Relaxed structures from a DFT study of Sc on Ru's site at the top of the slip by 1/3[-12-10] on (10-10) in Ru (P63/mmc)

They can include metastable forms and reference structures, such as a clean host or a free molecule. Learned potentials proposed many of the starting structures, and made any amorphous part.

A guest at one site (Ru143Sc), relaxed in r2SCAN with the slip held:
144
Lattice="5.4086 -8.5252 0 5.4086 8.5252 0 0.2704 0 21.2724" pbc="T T T"
Ru 5.408 -5.328 0.714
Ru 2.704 -1.065 0.71
Ru 5.409 -1.066 0.714
Ru 8.113 -1.064 0.712
Ru 2.704 3.197 0.71
Ru 5.409 3.197 0.714
Ru 8.113 3.196 0.712
Ru 5.408 7.459 0.714
Ru 4.056 -3.197 1.489
Ru 6.761 -3.197 1.49
Ru 1.351 1.066 1.489
Ru 4.057 1.066 1.49
Ru 6.76 1.066 1.494
Ru 9.465 1.066 1.496
Ru 4.056 5.328 1.489
Ru 6.761 5.328 1.49
Ru 4.056 -5.326 3.042
Ru 6.76 -5.329 3.043
Ru 1.352 -1.064 3.043
Ru 4.057 -1.065 3.044
Ru 6.762 -1.067 3.041
Ru 9.464 -1.067 3.042
Ru 4.057 3.197 3.044
Ru 6.762 3.198 3.041
Ru 5.41 -7.46 3.832
Ru 2.704 -3.192 3.828
Ru 5.408 -3.197 3.822
Ru 8.113 -3.202 3.828
Ru 2.703 1.066 3.833
Ru 5.41 1.066 3.832
Ru 8.112 1.066 3.825
Ru 5.408 5.329 3.822
Ru 5.407 -5.329 5.392
Ru 5.411 -1.067 5.391
Ru 8.113 -1.077 5.4
Ru 2.704 -1.05 5.416
Ru 2.704 3.181 5.416
Ru 5.411 3.198 5.391
Ru 8.113 3.208 5.4
Ru 5.407 7.46 5.392
Ru 4.059 -3.209 6.18
Ru 6.76 -3.189 6.175
Ru 1.342 1.066 6.186
Ru 4.068 1.066 6.163
Ru 6.76 1.066 6.196
Ru 9.459 1.066 6.184
Ru 4.059 5.34 6.18
Ru 6.76 5.32 6.175
Ru 4.055 -5.316 7.671
Ru 6.752 -5.28 7.656
Ru 1.344 -1.114 7.656
Ru 4.064 -1.115 7.653
Ru 6.763 -1.084 7.667
Ru 9.464 -1.078 7.671
Ru 4.064 3.247 7.653
Ru 6.763 3.215 7.667
Ru 8.114 1.066 8.54
Ru 5.319 -7.46 8.567
Ru 2.699 -3.18 8.566
Ru 5.417 -3.194 8.593
Ru 8.107 -3.214 8.566
Ru 5.485 1.066 8.584
Ru 5.417 5.325 8.593
Sc 2.711 1.066 8.668
Ru 4.341 -5.364 10.235
Ru 7.018 -5.234 10.236
Ru 1.61 -1.16 10.236
Ru 4.332 -1.055 10.233
Ru 7.024 -1.057 10.228
Ru 9.75 -1.03 10.235
Ru 4.332 3.186 10.233
Ru 7.024 3.188 10.228
Ru 5.726 -7.46 11.108
Ru 2.985 -3.21 11.128
Ru 5.657 -3.189 11.139
Ru 8.393 -3.184 11.128
Ru 5.673 1.066 11.132
Ru 8.376 1.066 11.125
Ru 5.657 5.32 11.139
Ru 2.966 1.066 11.201
Ru 5.678 -5.329 12.6
Ru 2.973 -1.084 12.597
Ru 5.68 -1.062 12.605
Ru 8.384 -1.059 12.593
Ru 2.973 3.215 12.597
Ru 5.68 3.194 12.605
Ru 8.384 3.191 12.593
Ru 5.678 7.461 12.6
Ru 4.325 -3.202 13.402
Ru 7.032 -3.192 13.394
Ru 1.621 1.066 13.412
Ru 4.327 1.066 13.412
Ru 7.034 1.066 13.395
Ru 9.737 1.066 13.385
Ru 4.325 5.333 13.402
Ru 7.032 5.324 13.394
Ru 4.326 -5.331 14.967
Ru 7.032 -5.324 14.969
Ru 1.624 -1.07 14.969
Ru 4.325 -1.069 14.972
Ru 7.032 -1.064 14.968
Ru 9.735 -1.063 14.967
Ru 4.325 3.2 14.972
Ru 7.032 3.196 14.968
Ru 5.681 -7.46 15.749
Ru 5.68 -3.197 15.748
Ru 5.677 1.066 15.747
Ru 8.385 1.066 15.747
Ru 5.68 5.328 15.748
Ru 2.974 -3.199 15.75
Ru 8.383 -3.195 15.75
Ru 2.974 1.066 15.752
Ru 5.678 -5.328 17.302
Ru 2.974 -1.066 17.302
Ru 5.68 -1.065 17.301
Ru 8.384 -1.065 17.301
Ru 2.974 3.197 17.302
Ru 5.68 3.197 17.301
Ru 8.384 3.196 17.301
Ru 5.678 7.459 17.302
Ru 4.326 -3.197 18.083
Ru 7.031 -3.196 18.083
Ru 1.621 1.066 18.083
Ru 4.328 1.066 18.083
Ru 7.033 1.066 18.084
Ru 9.735 1.066 18.084
Ru 4.326 5.329 18.083
Ru 7.031 5.327 18.083
Ru 4.328 -5.328 19.645
Ru 7.031 -5.328 19.645
Ru 1.623 -1.066 19.645
Ru 4.326 -1.066 19.645
Ru 7.03 -1.066 19.646
Ru 9.736 -1.066 19.645
Ru 4.326 3.197 19.645
Ru 7.03 3.197 19.646
Ru 5.681 -7.46 20.422
Ru 2.975 -3.197 20.418
Ru 5.679 -3.197 20.42
Ru 8.383 -3.197 20.418
Ru 2.974 1.066 20.419
Ru 5.678 1.066 20.421
Ru 8.383 1.066 20.416
Ru 5.679 5.328 20.42

A guest at one site (Ru143Sc), relaxed in r2SCAN with the slip held:
144
Lattice="5.4086 -8.5252 0 5.4086 8.5252 0 0.2704 0 21.2724" pbc="T T T"
Ru 5.408 -5.328 0.707
Ru 2.704 -1.066 0.711
Ru 5.409 -1.065 0.71
Ru 8.113 -1.065 0.711
Ru 2.705 3.197 0.708
Ru 5.409 3.197 0.714
Ru 8.112 3.197 0.715
Ru 5.409 7.459 0.71
Ru 4.056 -3.198 1.489
Ru 6.761 -3.197 1.492
Ru 1.352 1.066 1.492
Ru 4.058 1.066 1.488
Ru 6.761 1.066 1.492
Ru 9.464 1.066 1.489
Ru 4.058 5.328 1.488
Ru 6.761 5.328 1.492
Ru 4.065 -5.328 3.049
Ru 1.353 -1.066 3.043
Ru 4.057 -1.066 3.042
Ru 6.762 -1.065 3.043
Ru 9.466 -1.065 3.042
Ru 4.046 3.197 3.049
Ru 6.76 3.197 3.04
Ru 6.76 -5.328 3.056
Ru 5.408 -7.465 3.827
Ru 2.706 -3.2 3.823
Ru 5.408 -3.191 3.827
Ru 8.113 -3.19 3.829
Ru 2.704 1.059 3.829
Ru 5.407 1.069 3.823
Ru 8.115 1.069 3.823
Ru 5.407 5.325 3.823
Ru 5.375 -5.328 5.371
Ru 2.715 -1.082 5.393
Ru 5.404 -1.054 5.39
Ru 8.124 -1.049 5.393
Ru 2.734 3.197 5.365
Ru 5.405 3.197 5.4
Ru 8.109 3.197 5.395
Ru 5.404 7.447 5.39
Ru 4.063 -3.206 6.203
Ru 6.766 -3.159 6.186
Ru 1.358 1.028 6.186
Ru 4.048 1.075 6.195
Ru 6.758 1.067 6.189
Ru 9.472 1.075 6.203
Ru 4.048 5.318 6.195
Ru 6.758 5.327 6.189
Ru 4.073 -1.065 7.649
Ru 9.482 -1.066 7.649
Ru 4.015 -5.328 7.687
Ru 1.36 -1.067 7.663
Ru 6.769 -1.065 7.663
Ru 4.081 3.197 7.683
Ru 6.766 3.197 7.665
Sc 6.723 -5.328 7.78
Ru 5.374 -7.578 8.599
Ru 2.695 -3.162 8.558
Ru 5.374 -3.078 8.599
Ru 8.157 -3.08 8.594
Ru 2.748 0.948 8.594
Ru 8.104 1.031 8.558
Ru 5.409 1.062 8.565
Ru 5.409 5.331 8.565
Ru 4.362 -5.328 10.213
Ru 1.606 -1.063 10.233
Ru 7.014 -1.068 10.233
Ru 9.717 -1.089 10.233
Ru 4.309 -1.042 10.233
Ru 4.325 3.197 10.236
Ru 7.038 3.197 10.223
Ru 7.061 -5.328 10.329
Ru 5.673 -7.447 11.133
Ru 2.98 -3.205 11.115
Ru 5.673 -3.21 11.133
Ru 8.384 -3.207 11.137
Ru 2.975 1.076 11.137
Ru 5.679 1.075 11.124
Ru 8.389 1.074 11.115
Ru 5.679 5.318 11.124
Ru 5.674 -5.328 12.623
Ru 2.971 -1.068 12.591
Ru 5.676 -1.064 12.593
Ru 8.38 -1.063 12.591
Ru 2.987 3.197 12.621
Ru 5.685 3.197 12.603
Ru 8.384 3.197 12.595
Ru 5.676 7.458 12.593
Ru 4.324 -3.196 13.394
Ru 7.031 -3.191 13.4
Ru 1.622 1.06 13.4
Ru 4.329 1.06 13.396
Ru 7.032 1.064 13.39
Ru 9.732 1.064 13.394
Ru 4.329 5.334 13.396
Ru 7.032 5.33 13.39
Ru 4.328 -5.328 14.968
Ru 7.031 -5.328 14.972
Ru 1.621 -1.067 14.965
Ru 4.326 -1.066 14.964
Ru 7.03 -1.064 14.965
Ru 9.735 -1.065 14.964
Ru 4.326 3.197 14.966
Ru 7.034 3.197 14.962
Ru 5.679 -7.461 15.748
Ru 2.975 -3.197 15.748
Ru 5.679 -3.196 15.748
Ru 8.384 -3.196 15.749
Ru 2.975 1.064 15.749
Ru 5.679 1.067 15.748
Ru 8.383 1.066 15.748
Ru 5.679 5.327 15.748
Ru 5.679 -5.328 17.301
Ru 2.974 -1.066 17.3
Ru 5.679 -1.065 17.3
Ru 8.383 -1.065 17.3
Ru 2.975 3.197 17.3
Ru 5.682 3.197 17.305
Ru 8.381 3.197 17.303
Ru 5.679 7.459 17.3
Ru 4.326 -3.197 18.081
Ru 7.031 -3.196 18.08
Ru 1.622 1.064 18.08
Ru 4.328 1.066 18.081
Ru 7.031 1.065 18.078
Ru 9.735 1.066 18.081
Ru 4.328 5.328 18.081
Ru 7.031 5.329 18.078
Ru 4.33 -5.328 19.647
Ru 7.03 -5.328 19.644
Ru 1.623 -1.067 19.641
Ru 4.327 -1.066 19.644
Ru 7.031 -1.065 19.641
Ru 9.736 -1.066 19.644
Ru 4.324 3.197 19.647
Ru 7.031 3.197 19.64
Ru 5.68 -7.461 20.418
Ru 2.976 -3.198 20.421
Ru 5.68 -3.196 20.418
Ru 8.382 -3.196 20.418
Ru 2.973 1.065 20.418
Ru 5.678 1.067 20.421
Ru 8.385 1.067 20.421
Ru 5.678 5.327 20.421

A guest at one site (Ru143Sc), relaxed in r2SCAN with the slip held:
144
Lattice="5.4086 -8.5252 0 5.4086 8.5252 0 0.2704 0 21.2724" pbc="T T T"
Ru 5.409 -5.328 0.71
Ru 2.704 -1.066 0.71
Ru 5.41 -1.066 0.708
Ru 8.112 -1.067 0.708
Ru 2.704 3.197 0.71
Ru 5.41 3.198 0.708
Ru 8.112 3.198 0.708
Ru 5.409 7.46 0.71
Ru 4.056 -3.197 1.485
Ru 6.761 -3.2 1.494
Ru 1.352 1.066 1.494
Ru 4.059 1.066 1.496
Ru 6.761 1.066 1.488
Ru 9.462 1.066 1.495
Ru 4.056 5.328 1.485
Ru 6.761 5.332 1.494
Ru 4.058 -5.325 3.037
Ru 4.056 -1.069 3.039
Ru 6.76 -1.066 3.045
Ru 9.466 -1.069 3.037
Ru 4.056 3.2 3.039
Ru 6.76 3.198 3.045
Ru 6.76 -5.339 3.055
Ru 1.352 -1.055 3.055
Ru 5.392 -7.46 3.794
Ru 2.703 -3.207 3.816
Ru 5.41 -3.187 3.816
Ru 8.112 -3.187 3.816
Ru 2.721 1.066 3.795
Ru 5.4 1.066 3.831
Ru 8.121 1.066 3.83
Ru 5.41 5.318 3.816
Ru 5.386 -5.281 5.393
Ru 2.728 -1.116 5.395
Ru 5.407 -1.08 5.401
Ru 8.114 -1.08 5.4
Ru 2.728 3.247 5.395
Ru 5.407 3.211 5.401
Ru 8.114 3.211 5.4
Ru 5.386 7.412 5.393
Ru 4.054 -3.2 6.212
Ru 6.759 -3.205 6.192
Sc 1.358 1.066 6.238
Ru 4.114 1.066 6.204
Ru 6.761 1.066 6.187
Ru 9.409 1.066 6.205
Ru 4.054 5.331 6.212
Ru 6.759 5.337 6.192
Ru 4.076 -5.337 7.667
Ru 6.757 -5.258 7.715
Ru 1.348 -1.136 7.715
Ru 4.037 -1.067 7.666
Ru 6.764 -1.064 7.667
Ru 9.485 -1.057 7.667
Ru 4.037 3.198 7.666
Ru 6.764 3.195 7.667
Ru 5.402 -7.46 8.625
Ru 2.705 -3.247 8.574
Ru 5.399 -3.133 8.569
Ru 8.113 -3.146 8.574
Ru 2.727 1.066 8.629
Ru 5.423 1.066 8.565
Ru 8.1 1.066 8.567
Ru 5.399 5.264 8.569
Ru 7.034 -5.395 10.248
Ru 4.323 -5.302 10.232
Ru 4.328 -1.061 10.236
Ru 7.031 -1.054 10.23
Ru 9.731 -1.092 10.232
Ru 1.626 -0.999 10.248
Ru 4.328 3.192 10.236
Ru 7.031 3.186 10.23
Ru 2.965 -3.189 11.123
Ru 5.689 -3.203 11.118
Ru 8.374 -3.205 11.123
Ru 5.673 1.066 11.13
Ru 8.393 1.066 11.123
Ru 5.689 5.334 11.118
Ru 5.658 -7.46 11.157
Ru 2.992 1.066 11.153
Ru 5.674 -5.325 12.599
Ru 2.981 -1.068 12.605
Ru 5.678 -1.068 12.597
Ru 8.383 -1.068 12.596
Ru 2.981 3.2 12.605
Ru 5.678 3.199 12.597
Ru 8.383 3.199 12.596
Ru 5.674 7.456 12.599
Ru 4.328 -3.199 13.39
Ru 7.031 -3.196 13.393
Ru 1.621 1.066 13.391
Ru 4.332 1.066 13.408
Ru 7.031 1.066 13.389
Ru 9.73 1.066 13.405
Ru 4.328 5.33 13.39
Ru 7.031 5.328 13.393
Ru 4.326 -5.328 14.966
Ru 7.031 -5.328 14.966
Ru 1.622 -1.066 14.966
Ru 4.328 -1.067 14.966
Ru 7.031 -1.067 14.965
Ru 9.735 -1.066 14.966
Ru 4.328 3.198 14.966
Ru 7.031 3.198 14.965
Ru 5.679 -7.46 15.749
Ru 2.975 -3.197 15.746
Ru 5.679 -3.197 15.747
Ru 8.384 -3.197 15.746
Ru 2.975 1.066 15.748
Ru 5.68 1.066 15.75
Ru 8.382 1.066 15.749
Ru 5.679 5.328 15.747
Ru 5.678 -5.328 17.299
Ru 2.975 -1.066 17.299
Ru 5.679 -1.066 17.3
Ru 8.383 -1.066 17.299
Ru 2.975 3.198 17.299
Ru 5.679 3.197 17.3
Ru 8.383 3.197 17.299
Ru 5.678 7.459 17.299
Ru 4.327 -3.197 18.08
Ru 7.031 -3.198 18.077
Ru 1.622 1.066 18.079
Ru 4.327 1.066 18.081
Ru 7.031 1.066 18.077
Ru 9.736 1.066 18.08
Ru 4.327 5.328 18.08
Ru 7.031 5.329 18.077
Ru 4.327 -5.329 19.644
Ru 7.031 -5.329 19.643
Ru 1.623 -1.065 19.643
Ru 4.326 -1.065 19.644
Ru 7.031 -1.066 19.643
Ru 9.736 -1.065 19.644
Ru 4.326 3.196 19.644
Ru 7.031 3.197 19.643
Ru 5.679 -7.46 20.414
Ru 2.975 -3.197 20.416
Ru 5.679 -3.197 20.416
Ru 8.383 -3.197 20.416
Ru 2.975 1.066 20.415
Ru 5.678 1.066 20.419
Ru 8.384 1.066 20.421
Ru 5.679 5.329 20.416

A guest at one site (Ru143Sc), relaxed in r2SCAN with the slip held:
144
Lattice="5.4086 -8.5252 0 5.4086 8.5252 0 0.2704 0 21.2724" pbc="T T T"
Ru 5.356 -5.328 0.708
Ru 2.704 -1.05 0.716
Ru 5.409 -1.065 0.699
Ru 8.113 -1.081 0.716
Sc 2.704 3.197 0.709
Ru 5.462 3.197 0.708
Ru 8.113 3.197 0.725
Ru 5.409 7.459 0.699
Ru 4.055 -3.188 1.499
Ru 6.739 -3.149 1.515
Ru 1.33 1.018 1.515
Ru 4.078 1.018 1.515
Ru 6.762 1.056 1.499
Ru 9.463 1.056 1.499
Ru 6.762 5.338 1.499
Ru 4.078 5.376 1.515
Ru 4.059 -5.328 3.056
Ru 6.742 -5.328 3.095
Ru 1.356 -1.079 3.065
Ru 4.052 -1.079 3.065
Ru 6.764 -1.052 3.065
Ru 9.461 -1.052 3.065
Ru 4.075 3.197 3.095
Ru 6.758 3.197 3.056
Ru 5.408 -7.465 3.846
Ru 2.704 -3.192 3.837
Ru 5.408 -3.191 3.846
Ru 8.113 -3.206 3.823
Ru 2.704 1.075 3.823
Ru 5.409 1.061 3.846
Ru 8.113 1.061 3.837
Ru 5.409 5.333 3.846
Ru 5.406 -5.328 5.409
Ru 2.704 -1.062 5.408
Ru 5.408 -1.066 5.417
Ru 8.113 -1.07 5.408
Ru 2.704 3.197 5.409
Ru 5.411 3.197 5.41
Ru 8.113 3.197 5.412
Ru 5.408 7.459 5.417
Ru 4.055 -3.195 6.212
Ru 6.759 -3.198 6.207
Ru 1.351 1.067 6.207
Ru 4.058 1.067 6.208
Ru 6.762 1.064 6.212
Ru 9.463 1.064 6.212
Ru 4.058 5.327 6.208
Ru 6.762 5.33 6.212
Ru 4.055 -5.328 7.676
Ru 6.762 -5.328 7.682
Ru 1.354 -1.064 7.68
Ru 4.054 -1.063 7.68
Ru 6.763 -1.068 7.68
Ru 9.463 -1.068 7.68
Ru 4.054 3.197 7.682
Ru 6.763 3.197 7.676
Ru 5.408 -7.459 8.565
Ru 2.704 -3.198 8.567
Ru 5.408 -3.197 8.565
Ru 8.113 -3.198 8.569
Ru 2.704 1.067 8.569
Ru 5.409 1.068 8.566
Ru 8.113 1.067 8.567
Ru 5.409 5.326 8.566
Ru 4.327 -5.328 10.233
Ru 7.029 -5.328 10.233
Ru 1.622 -1.065 10.235
Ru 4.328 -1.066 10.233
Ru 7.03 -1.066 10.235
Ru 9.737 -1.065 10.233
Ru 4.329 3.197 10.231
Ru 7.03 3.197 10.234
Ru 5.678 -7.46 11.121
Ru 2.975 -3.196 11.119
Ru 5.678 -3.197 11.121
Ru 8.384 -3.197 11.12
Ru 2.975 1.066 11.12
Ru 5.679 1.066 11.121
Ru 8.383 1.065 11.119
Ru 5.679 5.328 11.121
Ru 5.68 -5.328 12.593
Ru 2.975 -1.065 12.59
Ru 5.679 -1.066 12.594
Ru 8.384 -1.066 12.59
Ru 2.975 3.197 12.591
Ru 5.678 3.197 12.595
Ru 8.383 3.197 12.588
Ru 5.679 7.46 12.594
Ru 4.327 -3.197 13.388
Ru 7.032 -3.196 13.385
Ru 1.624 1.065 13.385
Ru 4.326 1.065 13.386
Ru 7.031 1.066 13.387
Ru 9.736 1.066 13.388
Ru 4.326 5.329 13.386
Ru 7.031 5.328 13.387
Ru 4.327 -5.328 14.961
Ru 7.03 -5.328 14.954
Ru 1.623 -1.066 14.959
Ru 4.326 -1.066 14.959
Ru 7.032 -1.065 14.959
Ru 9.735 -1.065 14.959
Ru 4.327 3.197 14.954
Ru 7.031 3.197 14.96
Ru 5.678 -7.459 15.737
Ru 2.975 -3.198 15.742
Ru 5.678 -3.198 15.737
Ru 8.383 -3.197 15.741
Ru 2.975 1.066 15.741
Ru 5.68 1.066 15.737
Ru 8.383 1.066 15.742
Ru 5.68 5.328 15.737
Ru 5.682 -5.328 17.295
Ru 2.975 -1.069 17.292
Ru 5.679 -1.066 17.29
Ru 8.383 -1.062 17.292
Ru 2.975 3.197 17.298
Ru 5.676 3.197 17.295
Ru 8.383 3.197 17.286
Ru 5.679 7.459 17.29
Ru 4.328 -3.201 18.073
Ru 7.03 -3.189 18.073
Ru 1.621 1.057 18.073
Ru 4.328 1.058 18.073
Ru 7.03 1.069 18.073
Ru 9.736 1.07 18.073
Ru 4.328 5.336 18.073
Ru 7.03 5.324 18.073
Ru 4.332 -5.328 19.643
Ru 6.999 -5.328 19.603
Ru 1.61 -1.085 19.639
Ru 4.339 -1.084 19.639
Ru 7.019 -1.047 19.639
Ru 9.748 -1.047 19.639
Ru 4.359 3.197 19.602
Ru 7.026 3.197 19.643
Ru 5.689 -7.458 20.426
Ru 2.975 -3.195 20.421
Ru 5.689 -3.199 20.426
Ru 8.383 -3.141 20.394
Ru 2.975 1.01 20.394
Ru 5.669 1.068 20.426
Ru 8.383 1.064 20.421
Ru 5.669 5.326 20.426

A guest at one site (Ru143Sc), relaxed in r2SCAN with the slip held:
144
Lattice="5.4086 -8.5252 0 5.4086 8.5252 0 0.2704 0 21.2724" pbc="T T T"
Ru 2.702 -1.077 0.73
Ru 5.411 -1.055 0.73
Ru 8.111 -1.054 0.73
Ru 5.404 3.197 0.718
Ru 8.118 3.197 0.718
Ru 5.411 7.448 0.73
Ru 5.387 -5.328 0.764
Ru 2.725 3.197 0.763
Ru 4.056 -3.193 1.509
Ru 6.761 -3.205 1.486
Ru 1.352 1.074 1.486
Ru 4.056 1.061 1.509
Ru 6.761 1.062 1.502
Ru 9.465 1.062 1.509
Ru 4.056 5.333 1.509
Ru 6.761 5.332 1.502
Ru 4.053 -5.328 3.053
Ru 6.761 -5.328 3.053
Ru 1.352 -1.06 3.053
Ru 4.057 -1.066 3.062
Ru 6.761 -1.071 3.053
Ru 9.465 -1.065 3.062
Ru 4.059 3.197 3.053
Ru 6.76 3.197 3.062
Ru 5.408 -7.459 3.839
Ru 2.702 -3.195 3.841
Ru 5.408 -3.197 3.839
Ru 8.114 -3.197 3.839
Ru 2.705 1.066 3.839
Ru 5.411 1.064 3.841
Ru 8.111 1.064 3.841
Ru 5.411 5.33 3.841
Ru 5.407 -5.328 5.415
Ru 2.705 -1.065 5.411
Ru 5.408 -1.066 5.411
Ru 8.114 -1.066 5.411
Ru 2.706 3.197 5.414
Ru 5.408 3.197 5.408
Ru 8.113 3.197 5.409
Ru 5.408 7.46 5.411
Ru 4.057 -3.196 6.204
Ru 6.761 -3.197 6.205
Ru 1.352 1.066 6.205
Ru 4.056 1.065 6.204
Ru 6.761 1.066 6.204
Ru 9.466 1.065 6.204
Ru 4.056 5.328 6.204
Ru 6.761 5.328 6.204
Ru 4.056 -5.328 7.677
Ru 6.761 -5.328 7.676
Ru 1.352 -1.064 7.678
Ru 4.057 -1.065 7.677
Ru 6.761 -1.067 7.678
Ru 9.465 -1.066 7.677
Ru 4.057 3.197 7.676
Ru 6.76 3.197 7.679
Ru 5.409 -7.46 8.564
Ru 2.706 -3.197 8.564
Ru 5.409 -3.196 8.564
Ru 8.111 -3.197 8.564
Ru 2.703 1.066 8.564
Ru 5.408 1.067 8.566
Ru 8.114 1.066 8.564
Ru 5.408 5.327 8.566
Ru 4.328 -5.328 10.231
Ru 7.032 -5.328 10.23
Ru 1.622 -1.067 10.228
Ru 4.327 -1.066 10.23
Ru 7.031 -1.064 10.228
Ru 9.735 -1.065 10.23
Ru 4.326 3.197 10.231
Ru 7.031 3.197 10.226
Ru 5.68 -7.461 11.117
Ru 2.974 -3.198 11.118
Ru 5.68 -3.196 11.117
Ru 8.383 -3.195 11.117
Ru 2.974 1.064 11.117
Ru 5.68 1.066 11.118
Ru 8.382 1.067 11.118
Ru 5.68 5.328 11.118
Ru 5.679 -5.328 12.585
Ru 2.974 -1.066 12.59
Ru 5.679 -1.065 12.591
Ru 8.383 -1.065 12.59
Ru 2.975 3.197 12.584
Ru 5.68 3.197 12.593
Ru 8.382 3.197 12.594
Ru 5.679 7.459 12.591
Ru 4.325 -3.198 13.381
Ru 7.031 -3.196 13.386
Ru 1.622 1.065 13.386
Ru 4.328 1.066 13.382
Ru 7.031 1.066 13.386
Ru 9.734 1.066 13.381
Ru 4.328 5.327 13.382
Ru 7.031 5.327 13.386
Ru 7.031 3.197 14.95
Ru 4.332 -5.328 14.956
Ru 7.031 -5.328 14.962
Ru 1.623 -1.07 14.955
Ru 4.327 -1.065 14.952
Ru 7.031 -1.061 14.955
Ru 9.735 -1.066 14.952
Ru 4.322 3.197 14.957
Ru 5.677 -7.469 15.738
Ru 2.976 -3.201 15.738
Ru 5.677 -3.188 15.738
Ru 8.385 -3.188 15.738
Ru 2.976 1.057 15.738
Ru 5.678 1.07 15.738
Ru 8.384 1.07 15.738
Ru 5.678 5.324 15.738
Ru 5.649 -5.328 17.255
Ru 2.987 -1.085 17.291
Ru 5.667 -1.046 17.291
Ru 8.396 -1.046 17.291
Ru 3.004 3.197 17.255
Ru 5.673 3.197 17.296
Ru 8.389 3.197 17.296
Ru 5.667 7.44 17.291
Ru 4.337 -3.199 18.085
Ru 7.031 -3.142 18.05
Ru 1.623 1.01 18.05
Ru 4.317 1.068 18.085
Ru 7.031 1.064 18.08
Ru 9.745 1.067 18.085
Ru 4.317 5.326 18.085
Ru 7.031 5.33 18.08
Ru 4.272 -5.328 19.638
Sc 7.031 -5.328 19.636
Ru 4.327 -1.066 19.629
Ru 7.031 -1.082 19.646
Ru 9.735 -1.066 19.629
Ru 1.623 -1.049 19.646
Ru 4.382 3.197 19.638
Ru 7.031 3.197 19.656
Ru 5.656 -7.506 20.441
Ru 2.972 -3.186 20.424
Ru 5.656 -3.15 20.441
Ru 8.406 -3.151 20.441
Ru 2.997 1.019 20.441
Ru 5.682 1.055 20.424
Ru 8.381 1.054 20.424
Ru 5.682 5.339 20.424
